Relaxed structures: amorphous Co73P16Ni11

A learned potential made each cell by melting and quenching, and DFT then relaxed it at 0 K.

A cell of the glass, with its volume free (Co72Ni11P16), relaxed in r2SCAN:
99
Lattice="10.2491 0 0 0 10.2491 0 0 0 10.2491" pbc="T T T"
Co 5.047 2.541 0.143
P 7.999 7.887 0.115
Co 3.228 0.974 0.301
P 2.557 6.709 0.448
Ni 3.61 8.716 0.556
Co 1.558 2.796 0.703
Co 1.218 10.215 0.688
P 7.969 4.381 0.821
Ni 3.444 4.405 0.871
Co 6.505 6.471 0.864
Co 9.636 8.757 1.343
Co 5.221 0.498 1.428
Co 1.18 5.252 1.37
Ni 7.519 10.027 1.474
Ni 7.223 2.206 1.601
Co 9.202 6.14 1.639
Co 5.695 4.246 1.736
Co 9.587 1.117 1.752
Co 9.74 3.427 1.907
Co 4.148 6.504 2.021
Co 1.555 7.841 2.044
Co 3.824 2.391 2.299
P 1.679 1.536 2.441
Co 5.466 8.564 2.41
Co 7.753 7.858 2.516
Co 3.183 10.171 2.545
Co 1.888 3.814 2.987
Co 7.781 4.351 2.999
P 6.232 6.28 3.024
Ni 0.798 9.915 3.115
P 3.355 8.115 3.305
Co 4.146 4.506 3.448
Co 0.037 5.173 3.531
Co 6.436 0.444 3.597
Co 6.002 2.817 3.62
Co 9.963 7.775 3.601
Co 8.695 9.8 3.58
Co 8.29 2.024 3.753
Ni 2.27 6.094 3.969
Co 0.416 2.159 4.142
P 4.359 1.326 4.211
Co 8.239 6.349 4.328
Co 4.775 6.956 4.532
Co 6.763 8.573 4.561
Co 4.453 9.464 4.653
Co 6.304 4.979 4.824
Co 2.704 2.786 4.905
Co 1.775 8.34 4.852
Co 2.291 0.424 5.004
Co 8.948 4.138 5.059
Co 0.073 9.973 5.364
P 3.785 5.257 5.479
Co 0.062 6.53 5.531
Co 4.853 3.186 5.604
Co 7.806 0.206 5.725
Co 0.998 4.301 5.674
P 9.29 1.811 5.868
Co 7.19 2.845 5.927
Co 8.669 8.252 6.018
Ni 5.652 0.924 6.122
P 6.482 6.871 6.135
Ni 2.173 6.343 6.585
Co 1.151 1.84 6.713
Co 5.705 8.854 6.696
Co 3.256 9.214 6.739
Co 3.494 1.416 6.832
Co 8.236 5.698 6.808
Co 0.823 8.341 7.014
Co 3.167 4.026 7.109
Co 5.705 4.894 7.146
Co 4.338 6.841 7.144
Co 9.405 3.375 7.381
Co 9.675 0.067 7.562
Co 0.149 5.873 7.824
Co 7.589 1.5 7.885
Co 5.417 2.653 7.925
P 1.156 3.722 7.996
P 7.46 3.872 7.982
Co 7.332 9.491 8.142
Co 2.102 0.158 8.434
Co 6.572 7.042 8.419
Co 9.025 7.914 8.371
P 4.539 8.453 8.63
Co 4.799 0.418 8.73
Ni 2.446 7.765 8.7
Co 2.897 2.48 8.893
P 4.27 4.346 9.01
Co 0.393 1.798 9.136
Co 2.216 5.265 9.072
P 0.537 9.051 9.197
Co 8.424 5.836 9.4
Co 6.317 4.593 9.599
Co 4.511 6.446 9.721
Co 9.002 0.168 9.822
Co 8.437 2.653 9.793
Co 10.202 4.306 9.831
P 6.749 0.962 9.918
Ni 0.42 6.987 10.027
Ni 6.016 8.835 10.195

A cell of the glass, with its volume free (Co74Ni11P16), relaxed in r2SCAN:
101
Lattice="10.3272 0 0 0 10.3272 0 0 0 10.3272" pbc="T T T"
P 10.123 5.176 0.08
Co 4.863 2.657 0.207
Co 7.644 8.984 0.334
P 2.89 3.742 0.369
Ni 4.19 5.641 0.558
Co 8.884 6.999 0.647
Co 7.236 2.542 0.655
Co 0.784 3.199 0.651
Co 6.298 6.773 0.697
Co 1.826 5.62 0.833
Co 0.706 7.815 1.065
Co 9.359 1.735 1.258
Co 5.38 9.211 1.275
Co 1.732 9.761 1.312
Co 2.783 1.807 1.405
Co 9.694 9.83 1.355
Co 7.334 0.461 1.653
Ni 8.978 4.122 1.669
Co 6.229 4.319 1.815
P 3.696 10.223 1.985
Ni 3.468 7.769 2.22
Co 5.292 1.504 2.347
Co 3.972 3.78 2.358
Ni 10.27 6.06 2.406
Co 7.779 6.06 2.56
P 6.108 7.688 2.649
Co 1.541 3.852 2.771
Co 8.631 8.388 2.776
Co 1.008 1.25 2.88
P 2.745 5.805 2.918
Co 7.465 2.733 3.063
P 9.781 2.782 3.195
Ni 4.972 5.894 3.254
Co 1.318 7.676 3.402
Co 8.718 0.699 3.538
Co 6.66 9.638 3.569
Co 0.172 9.58 3.8
Co 2.578 9.676 3.776
Co 3.098 2.014 3.875
Co 9.355 4.776 4.092
Co 5.301 3.095 4.174
P 4.691 0.17 4.311
Ni 6.927 4.734 4.339
Ni 4.806 8.164 4.358
Co 7.207 7.224 4.571
Co 3.296 4.382 4.664
Co 1.159 5.523 4.672
Co 9.625 7.211 4.701
Co 6.773 1.331 4.855
Co 0.986 2.964 4.869
Co 2.812 7.121 5.174
Co 8.77 2.78 5.259
Co 8.42 9.298 5.445
Co 1.656 0.821 5.532
P 9.784 0.795 5.554
Co 5.209 5.672 5.816
Co 0.98 8.776 5.856
Co 4.433 1.54 5.961
Co 3.345 9.518 5.956
Ni 5.942 9.574 6.004
Co 8.333 5.579 6.081
Co 6.478 3.207 6.308
Co 0.165 4.381 6.514
P 4.558 7.734 6.548
P 4.376 3.742 6.569
Co 0.678 6.631 6.726
Co 2.653 5.354 6.822
Co 6.794 7.386 6.796
Co 2.361 2.869 6.886
Ni 8.13 1.261 7.059
Co 9.128 7.808 7.231
P 8.428 3.579 7.413
P 6.053 0.864 7.462
Co 0.179 2.124 7.477
Co 10.038 10.059 7.545
Co 2.568 7.909 7.685
Co 2.238 0.291 7.81
Co 6.718 5.114 7.859
Co 7.426 9.449 8.111
Co 4.578 9.484 8.111
Ni 4.33 1.798 8.321
Co 9.255 5.548 8.32
Co 4.912 6.748 8.51
Co 6.809 2.662 8.733
Co 3.901 4.253 8.719
Co 1.213 4.43 8.694
Ni 7.55 7.164 8.99
P 2.812 6.125 9.057
Co 2.201 2.29 9.183
Co 0.735 6.939 9.177
Co 9.338 3.074 9.425
Co 9.556 8.814 9.416
P 1.464 9.161 9.357
Co 8.475 0.78 9.54
P 5.742 8.455 9.607
Co 5.971 0.529 9.818
Co 0.532 0.845 9.808
P 5.777 4.572 9.806
Co 3.462 0.265 10.006
Co 7.815 4.974 10.147
Co 3.315 8.109 10.111

A cell of the glass, with its volume free (Co72Ni11P16), relaxed in r2SCAN:
99
Lattice="10.2728 0 0 0 10.2728 0 0 0 10.2728" pbc="T T T"
Co 5.229 8.831 0.007
Ni 0.871 8.07 0.106
Co 3.561 4.917 0.168
Ni 8.487 6.786 0.515
Ni 5.89 6.421 0.613
Co 3.489 7.296 0.633
P 8.955 8.93 0.781
Co 8.489 1.01 0.962
Ni 0.247 2.451 1.151
Co 1.625 6.055 1.244
Co 3.646 2.089 1.251
Co 6.376 2.226 1.336
Co 3.409 9.782 1.327
Co 5.084 4.098 1.703
Co 6.506 9.904 1.666
Ni 7.437 4.889 1.837
Co 0.738 10.11 1.751
Co 2.095 3.863 1.873
P 8.446 2.954 1.956
Co 9.929 4.903 1.998
Co 4.928 8.117 2.449
Co 10.092 7.54 2.498
Co 7.454 7.589 2.492
Ni 3.642 5.788 2.648
Co 2.189 7.94 2.738
P 5.86 6.069 2.801
Co 8.669 9.701 2.776
Co 4.796 0.706 2.926
Co 1.758 1.831 3.156
Co 9.71 1.487 3.278
P 2.521 10.089 3.333
Co 7.303 1.336 3.356
Co 3.769 3.198 3.449
P 0.382 3.555 3.636
Co 1.367 5.584 3.625
Co 8.832 6.038 3.9
Co 8.383 3.73 3.977
Co 6.639 9.289 4.004
Co 0.365 9.624 4.077
P 5.568 2.303 4.224
Co 5.882 4.502 4.297
Co 4.212 9.133 4.431
Co 8.714 8.268 4.573
P 3.427 4.922 4.748
Co 3.131 7.075 4.706
Co 6.591 6.926 4.75
Co 3.367 1.261 4.973
Co 0.632 7.272 5.035
Co 8.561 0.48 5.207
Co 1.935 3.329 5.223
Ni 2.111 9.1 5.537
Co 5.817 0.487 5.593
Co 9.627 2.599 5.6
Co 10.097 4.894 5.586
Co 1.026 1.036 5.747
Co 7.064 2.679 5.798
Co 4.479 3.269 5.969
Co 7.562 5.05 5.971
P 5.571 8.489 5.986
Co 4.856 5.706 6.259
Co 8.936 6.911 6.434
Co 10.055 9.235 6.381
Ni 2.107 5.586 6.461
Co 3.628 7.689 6.938
Co 7.738 9.141 6.875
Co 3.726 10.172 6.881
P 7.313 0.996 7.231
Co 2.835 2.029 7.223
Co 0.828 3.341 7.341
Co 6.553 6.997 7.251
Co 1.152 7.668 7.404
Co 9.498 1.079 7.508
Co 8.718 3.633 7.549
Co 5.263 1.79 7.613
Co 6.142 4.122 7.712
Co 1.513 10.032 7.735
Co 0.067 5.56 7.859
Co 3.633 4.439 7.976
Co 5.537 9.364 8.023
Co 7.931 5.67 8.569
Co 9.16 7.866 8.559
Co 4.69 6.483 8.773
Co 2.249 6.277 8.914
Co 3.154 8.588 9.002
Co 1.29 1.66 9.119
Co 7.385 2.178 9.103
Co 3.757 0.69 9.304
P 6.907 7.681 9.299
P 2.933 2.92 9.436
Co 7.561 9.789 9.419
P 9.535 2.109 9.474
Ni 10.002 10.114 9.579
Co 5.057 2.917 9.682
Ni 1.14 4.124 9.784
P 5.822 0.78 10.038
P 6.609 4.399 10.015
P 0.016 5.994 9.984
P 1.861 10.057 10.078
Ni 8.859 4.085 10.158

A cell of the glass, with its volume free (Co74Ni11P16), relaxed in r2SCAN:
101
Lattice="10.3143 0 0 0 10.3143 0 0 0 10.3143" pbc="T T T"
P 4.085 7.024 0.088
P 1.705 1.736 0.155
Co 0.515 8.298 0.542
Co 9.926 2.471 0.6
Co 3.281 3.249 0.646
Ni 4.946 4.939 0.557
Co 8.63 7.202 0.606
P 7.424 9.245 0.783
Co 6.202 0.781 0.907
Co 1.245 4.442 0.956
Co 4.911 8.995 1.101
Co 0.567 0.188 1.243
Co 3.617 0.916 1.161
Co 7.561 2.967 1.154
Co 9.134 4.677 1.203
Co 2.6 9.106 1.261
Co 2.347 6.74 1.417
P 5.29 2.737 1.514
P 0.201 6.373 1.52
Co 8.508 0.781 1.705
Co 6.93 5.703 1.877
Co 4.731 6.562 2.316
Co 1.578 2.407 2.394
Co 6.776 7.97 2.435
Co 3.039 4.67 2.513
Ni 9.127 8.845 2.472
Co 9.45 2.618 2.895
Co 8.939 6.481 2.989
Co 5 0.042 3.097
Co 5.417 4.33 3.133
Co 1.169 8.608 3.099
Co 6.702 2.102 3.217
Co 3.962 2.294 3.178
Co 3.582 8.299 3.247
Co 2.497 0.321 3.343
Co 0.46 4.594 3.291
Co 10.253 0.407 3.432
Co 7.922 4.272 3.369
P 1.906 6.381 3.606
Co 7.378 10.153 3.677
Ni 6.214 6.233 4.351
P 5.677 8.496 4.352
Co 2.409 3.677 4.521
Co 3.82 5.875 4.607
Co 7.899 7.958 4.619
Co 0.844 2.051 4.739
Ni 8.443 1.601 4.924
Co 10.258 7.468 4.856
P 4.618 3.338 5.035
P 8.437 5.757 5.036
Co 9.487 3.764 5.112
Co 5.777 1.166 5.203
Co 3.929 9.606 5.235
Co 2.357 7.725 5.339
Co 9.273 9.643 5.294
Co 1.414 9.903 5.34
Co 3.281 1.518 5.434
Ni 6.846 3.603 5.404
Co 1.322 5.408 5.585
Co 6.69 9.465 6.246
Co 4.938 7.533 6.296
Co 4.998 5.018 6.415
P 10.151 1.106 6.479
Co 7.017 6.21 6.641
Co 0.537 3.195 6.914
Co 9.351 5.275 7.038
Ni 8.721 7.977 6.961
Co 5.06 2.616 7.097
Co 2.882 3.709 7.097
Co 8.51 2.656 7.162
Co 3.122 6.411 7.221
Ni 0.788 7.221 7.227
Co 2.029 1.177 7.29
Co 2.705 8.972 7.252
Ni 4.597 0.259 7.37
P 6.708 1.319 7.492
Co 8.519 0.097 7.558
Co 0.419 9.558 7.688
P 1.23 5.144 7.77
Co 6.932 4.181 7.868
P 6.544 7.929 7.981
Co 5.249 6.079 8.542
P 4.445 4.058 8.654
Co 8.098 6.337 8.734
Co 0.046 1.4 8.78
Co 4.444 8.46 8.777
Co 3.449 1.901 8.948
P 9.774 7.917 8.902
Co 6.616 9.879 8.986
Co 9.171 3.864 9.129
Co 1.357 3.419 9.161
Ni 2.163 7.636 9.281
Co 2.169 10.106 9.42
Co 8.025 1.675 9.512
Co 2.811 5.308 9.503
Co 0.18 5.924 9.539
P 4.594 0.154 9.643
Ni 5.765 2.69 9.657
Co 9.168 9.81 9.87
Co 7.185 4.835 10.106
Ni 6.332 7.383 10.277
